Relaxed structures: MgCl2 on GeSe

In the stack, the two sheets are strained by up to about 3% to share a cell.

The stack (Cl24Ge16Mg12Se16), relaxed in r2SCAN+rVV10:
68
Lattice="7.4082 0 0 3.7041 18.5683 0 0 0 22.8225" pbc="T T F"
Ge 1.85 2.031 7
Ge 5.554 2.031 7
Ge 1.849 6.671 6.996
Ge 5.553 6.671 6.996
Ge 5.554 11.314 7
Ge 9.258 11.314 7
Ge 5.554 15.957 7
Ge 9.258 15.957 7
Se 3.703 0.287 7.122
Se 7.407 0.287 7.122
Se 3.702 4.929 7.114
Se 7.406 4.929 7.114
Se 3.703 9.572 7.121
Se 7.407 9.572 7.121
Se 3.703 14.213 7.121
Se 7.407 14.213 7.121
Se 1.85 2.608 9.469
Se 5.554 2.608 9.469
Se 1.849 7.246 9.458
Se 5.553 7.246 9.458
Se 5.556 11.891 9.469
Se 9.26 11.891 9.469
Se 5.556 16.533 9.468
Se 9.26 16.533 9.468
Ge 3.701 4.36 9.581
Ge 7.405 4.36 9.581
Ge 3.701 8.995 9.589
Ge 7.405 8.995 9.589
Ge 3.703 13.641 9.592
Ge 7.407 13.641 9.592
Ge 3.703 18.282 9.592
Ge 7.407 18.282 9.592
Cl 2.162 1.197 13.074
Cl 5.866 1.197 13.074
Cl 4.015 4.29 13.079
Cl 7.719 4.29 13.079
Cl 2.165 7.39 13.082
Cl 5.869 7.39 13.082
Cl 4.014 10.485 13.075
Cl 7.718 10.485 13.075
Cl 5.863 13.577 13.071
Cl 9.567 13.577 13.071
Cl 4.013 16.672 13.075
Cl 7.717 16.672 13.075
Mg 2.161 3.265 14.44
Mg 5.865 3.265 14.44
Mg 4.013 12.551 14.439
Mg 7.717 12.551 14.439
Mg 5.877 15.643 14.45
Mg 9.581 15.643 14.45
Mg 0.317 0.178 14.452
Mg 4.021 0.178 14.452
Mg 4.025 6.36 14.452
Mg 7.729 6.36 14.452
Mg 2.169 9.463 14.454
Mg 5.873 9.463 14.454
Cl 4.013 2.237 15.817
Cl 7.717 2.237 15.817
Cl 2.163 5.328 15.815
Cl 5.867 5.328 15.815
Cl 4.014 8.425 15.818
Cl 7.718 8.425 15.818
Cl 5.865 11.521 15.817
Cl 9.569 11.521 15.817
Cl 4.015 14.613 15.815
Cl 7.719 14.613 15.815
Cl 5.866 17.709 15.817
Cl 9.57 17.709 15.817
